Relaxed structures: YOI on BiOI

In the stack, the two sheets are strained by up to about 3% to share a cell.

The stack (Bi10I20O20Y10), relaxed in r2SCAN+rVV10:
60
Lattice="8.8384 0 0 0 8.8384 0 0 0 29.9777" pbc="T T F"
I 4.419 0 6.97
I 0.884 1.768 6.972
I 6.187 3.536 6.972
I 2.651 5.303 6.971
I 7.955 7.071 6.972
Bi 7.071 0.883 8.842
Bi 3.537 2.652 8.843
Bi 0 4.42 8.842
Bi 5.302 6.186 8.842
Bi 1.767 7.956 8.843
O 0 0 10.078
O 2.652 0.884 10.081
O 5.302 1.767 10.08
O 7.954 2.651 10.078
O 1.768 3.534 10.079
O 4.418 4.42 10.078
O 7.07 5.305 10.077
O 0.886 6.187 10.079
O 3.536 7.072 10.081
O 6.186 7.955 10.081
Bi 4.42 0.001 11.312
Bi 0.882 1.769 11.316
Bi 6.188 3.536 11.319
Bi 2.651 5.302 11.315
Bi 7.955 7.07 11.317
I 8.831 4.415 13.146
I 7.071 0.894 13.189
I 3.53 2.657 13.199
I 5.318 6.185 13.187
I 1.765 7.945 13.204
I 2.075 1.059 17
I 5.62 2.826 16.991
I 0.317 4.593 17.049
I 3.832 6.357 17.01
I 7.382 8.111 17.002
Y 4.729 0.17 18.907
Y 8.265 1.937 18.908
Y 2.961 3.706 18.909
Y 6.497 5.473 18.908
Y 1.194 7.24 18.908
O 0.31 0.169 19.982
O 6.496 1.054 19.979
O 3.846 1.938 19.981
O 1.195 2.819 19.984
O 7.38 3.705 19.982
O 4.73 4.588 19.982
O 2.078 5.474 19.987
O 8.264 6.358 19.986
O 5.613 7.24 19.982
O 2.962 8.126 19.98
Y 2.078 1.053 21.058
Y 5.613 2.822 21.057
Y 0.31 4.589 21.057
Y 3.845 6.357 21.057
Y 7.381 8.125 21.057
I 4.729 0.17 22.955
I 8.264 1.938 22.955
I 2.962 3.705 22.956
I 6.497 5.473 22.955
I 1.194 7.241 22.956
